Relaxed structures: P-3m1 PtSe2(0001) on F-43m CdTe(110)

10 cells of PtSe2(0001) on 4 of CdTe(110), with [1-100] along [001]; the film is strained by +1.0% and −1.0% in the plane and +0.1% along its normal. The learned potential PET-MAD placed the film on the substrate, for up to three pairs of terminations. DFT then relaxed up to 6 Å on each side of the interface, with the rest of the substrate held and the rest of the film rigid, and the same atoms of each slab alone.

The interface (40 Cd, 30 Pt, 60 Se and 40 Te atoms), relaxed in r2SCAN+rVV10:
170
Lattice="0 6.5269 0 -18.4609 0 0 0 0 50.4" pbc="T T F"
Te -13.848 5.041 6.604
Te -9.233 5.041 6.604
Te -4.618 5.041 6.604
Te -0.002 5.041 6.604
Cd -16.157 3.733 7.41
Cd -11.542 3.733 7.41
Cd -6.927 3.733 7.41
Cd -2.311 3.733 7.41
Cd -13.847 6.459 9.024
Cd -9.231 6.459 9.024
Cd -4.616 6.459 9.024
Cd -0.001 6.459 9.024
Te -16.156 1.579 9.152
Te -11.541 1.579 9.152
Te -6.926 1.579 9.152
Te -2.31 1.579 9.152
Cd -16.153 3.264 11.415
Cd -11.538 3.264 11.415
Cd -6.923 3.264 11.415
Cd -2.308 3.264 11.415
Te -13.846 4.895 11.415
Te -9.23 4.895 11.415
Te -4.615 4.895 11.415
Te 0 4.895 11.415
Cd -13.846 0 13.722
Cd -9.23 0 13.722
Cd -4.615 0 13.722
Cd 0 0 13.722
Te -16.153 1.632 13.722
Te -11.538 1.632 13.722
Te -6.923 1.632 13.722
Te -2.308 1.632 13.722
Cd -16.153 3.264 16.03
Cd -11.538 3.264 16.03
Cd -6.923 3.264 16.03
Cd -2.308 3.264 16.03
Te -13.846 4.895 16.03
Te -9.23 4.895 16.03
Te -4.615 4.895 16.03
Te 0 4.895 16.03
Cd -13.846 0 18.337
Cd -9.23 0 18.337
Cd -4.615 0 18.337
Cd 0 0 18.337
Te -16.153 1.632 18.337
Te -11.538 1.632 18.337
Te -6.923 1.632 18.337
Te -2.308 1.632 18.337
Cd -16.153 3.264 20.645
Cd -11.538 3.264 20.645
Cd -6.923 3.264 20.645
Cd -2.308 3.264 20.645
Te -13.846 4.895 20.645
Te -9.23 4.895 20.645
Te -4.615 4.895 20.645
Te 0 4.895 20.645
Cd -13.846 0 22.953
Cd -9.23 0 22.953
Cd -4.615 0 22.953
Cd 0 0 22.953
Te -16.153 1.632 22.953
Te -11.538 1.632 22.953
Te -6.923 1.632 22.953
Te -2.308 1.632 22.953
Te -13.845 4.84 25.21
Te -9.218 4.845 25.22
Te -0.01 4.847 25.222
Cd -16.171 3.221 25.293
Cd -11.521 3.221 25.293
Cd -6.873 3.23 25.282
Cd -2.354 3.231 25.282
Te -4.614 4.919 25.292
Cd -13.843 0.405 27.008
Cd -18.398 0.37 27.083
Cd -9.29 0.371 27.075
Cd -4.615 0.341 27.322
Te -6.978 1.756 27.642
Te -2.252 1.755 27.64
Te -16.116 1.804 27.704
Te -11.57 1.805 27.705
Se -17.555 3.187 30.615
Se -13.829 3.161 30.585
Se -10.103 3.185 30.614
Se -15.678 6.376 30.596
Se -11.979 6.375 30.595
Se -8.295 6.41 30.609
Se -4.599 6.434 30.613
Se -0.902 6.411 30.609
Se -6.418 3.236 30.661
Se -2.778 3.237 30.662
Pt -17.518 0.997 31.9
Pt -13.829 0.978 31.883
Pt -10.14 0.996 31.9
Pt -6.448 1.029 31.908
Pt -2.749 1.03 31.908
Pt -15.675 4.245 31.919
Pt -11.983 4.244 31.919
Pt -8.293 4.28 31.963
Pt -4.598 4.303 31.999
Pt -0.904 4.282 31.965
Se -15.665 2.073 33.192
Se -11.992 2.072 33.192
Se -8.3 2.1 33.208
Se -4.598 2.12 33.214
Se -0.898 2.101 33.208
Se -17.499 5.377 33.221
Se -13.829 5.352 33.194
Se -10.158 5.375 33.22
Se -6.463 5.424 33.258
Se -2.735 5.426 33.258
Se -17.521 3.243 35.915
Se -13.829 3.243 35.915
Se -10.136 3.243 35.915
Se -6.444 3.243 35.915
Se -2.752 3.243 35.915
Se -15.675 6.507 35.915
Se -11.982 6.507 35.915
Se -8.29 6.507 35.915
Se -4.598 6.507 35.915
Se -0.906 6.507 35.915
Pt -17.521 1.079 37.219
Pt -13.829 1.079 37.219
Pt -10.136 1.079 37.219
Pt -6.444 1.079 37.219
Pt -2.752 1.079 37.219
Pt -15.675 4.343 37.219
Pt -11.982 4.343 37.219
Pt -8.29 4.343 37.219
Pt -4.598 4.343 37.219
Pt -0.906 4.343 37.219
Se -15.675 2.178 38.524
Se -11.982 2.178 38.524
Se -8.29 2.178 38.524
Se -4.598 2.178 38.524
Se -0.906 2.178 38.524
Se -17.521 5.441 38.524
Se -13.829 5.441 38.524
Se -10.136 5.441 38.524
Se -6.444 5.441 38.524
Se -2.752 5.441 38.524
Se -15.672 0.041 41.226
Se -11.98 0.041 41.226
Se -8.288 0.041 41.226
Se -4.596 0.041 41.226
Se -0.904 0.041 41.226
Se -17.518 3.305 41.226
Se -13.826 3.305 41.226
Se -10.134 3.305 41.226
Se -6.442 3.305 41.226
Se -2.75 3.305 41.226
Pt -17.517 1.142 42.513
Pt -13.825 1.142 42.513
Pt -10.132 1.142 42.513
Pt -6.44 1.142 42.513
Pt -2.748 1.142 42.513
Pt -15.671 4.406 42.513
Pt -11.979 4.406 42.513
Pt -8.286 4.406 42.513
Pt -4.594 4.406 42.513
Pt -0.902 4.406 42.513
Se -15.671 2.243 43.821
Se -11.979 2.243 43.821
Se -8.287 2.243 43.821
Se -4.595 2.243 43.821
Se -0.903 2.243 43.821
Se -17.517 5.506 43.821
Se -13.825 5.506 43.821
Se -10.133 5.506 43.821
Se -6.441 5.506 43.821
Se -2.749 5.506 43.821

The strained slab of P-3m1 PtSe2(0001) alone (30 Pt and 60 Se atoms), relaxed in r2SCAN+rVV10:
90
Lattice="0 6.5269 0 -18.4609 0 0 0 0 26.88" pbc="T T F"
Se -17.519 3.164 6.839
Se -13.827 3.164 6.839
Se -10.135 3.164 6.839
Se -6.442 3.163 6.839
Se -2.75 3.163 6.839
Se -15.673 6.427 6.839
Se -11.98 6.428 6.839
Se -8.288 6.427 6.838
Se -4.596 6.427 6.839
Se -0.904 6.427 6.838
Pt -17.519 1.002 8.146
Pt -13.827 1.002 8.146
Pt -10.134 1.001 8.146
Pt -6.442 1.001 8.146
Pt -2.75 1.001 8.146
Pt -15.673 4.265 8.146
Pt -11.981 4.265 8.146
Pt -8.289 4.265 8.146
Pt -4.596 4.264 8.146
Pt -0.905 4.265 8.146
Se -15.673 2.102 9.434
Se -11.981 2.102 9.433
Se -8.289 2.102 9.434
Se -4.596 2.102 9.434
Se -0.904 2.102 9.434
Se -17.52 5.365 9.433
Se -13.827 5.366 9.434
Se -10.135 5.365 9.434
Se -6.443 5.365 9.434
Se -2.751 5.366 9.434
Se -17.519 3.24 12.135
Se -13.827 3.24 12.135
Se -10.135 3.24 12.135
Se -6.442 3.24 12.135
Se -2.75 3.24 12.135
Se -15.673 6.504 12.135
Se -11.981 6.504 12.135
Se -8.289 6.504 12.135
Se -4.596 6.504 12.135
Se -0.904 6.504 12.135
Pt -17.519 1.076 13.44
Pt -13.827 1.076 13.44
Pt -10.135 1.076 13.44
Pt -6.442 1.076 13.44
Pt -2.75 1.076 13.44
Pt -15.673 4.339 13.44
Pt -11.981 4.339 13.44
Pt -8.289 4.339 13.44
Pt -4.596 4.339 13.44
Pt -0.904 4.339 13.44
Se -15.673 2.175 14.744
Se -11.981 2.175 14.744
Se -8.289 2.175 14.744
Se -4.596 2.175 14.744
Se -0.904 2.175 14.744
Se -17.519 5.438 14.744
Se -13.827 5.438 14.744
Se -10.135 5.438 14.744
Se -6.442 5.438 14.744
Se -2.75 5.438 14.744
Se -15.671 0.038 17.447
Se -11.978 0.038 17.447
Se -8.286 0.038 17.447
Se -4.594 0.038 17.447
Se -0.902 0.038 17.447
Se -17.517 3.301 17.447
Se -13.824 3.301 17.447
Se -10.132 3.301 17.447
Se -6.44 3.301 17.447
Se -2.748 3.301 17.447
Pt -17.515 1.139 18.733
Pt -13.823 1.139 18.733
Pt -10.131 1.139 18.733
Pt -6.439 1.139 18.733
Pt -2.746 1.139 18.733
Pt -15.669 4.402 18.733
Pt -11.977 4.402 18.733
Pt -8.285 4.402 18.733
Pt -4.593 4.402 18.733
Pt -0.9 4.402 18.733
Se -15.67 2.24 20.042
Se -11.977 2.24 20.042
Se -8.285 2.24 20.042
Se -4.593 2.24 20.042
Se -0.901 2.24 20.042
Se -17.516 5.503 20.042
Se -13.823 5.503 20.042
Se -10.131 5.503 20.042
Se -6.439 5.503 20.042
Se -2.747 5.503 20.042
